Relaxed crystal structures

KNiF4 (Cmcm), relaxed in r2SCAN+U:
{"group": "Cmcm", "cell": {"a": 4.027, "b": 14.112, "c": 5.611}, "sites": [["K", "4c", 0, 0.139, 0.25], ["Ni", "4c", 0, 0.4102, 0.25], ["F", "4b", 0, 0.5, 0], ["F", "4c", 0, 0.9194, 0.25], ["F", "8f", 0, 0.3208, 0.0303]]}
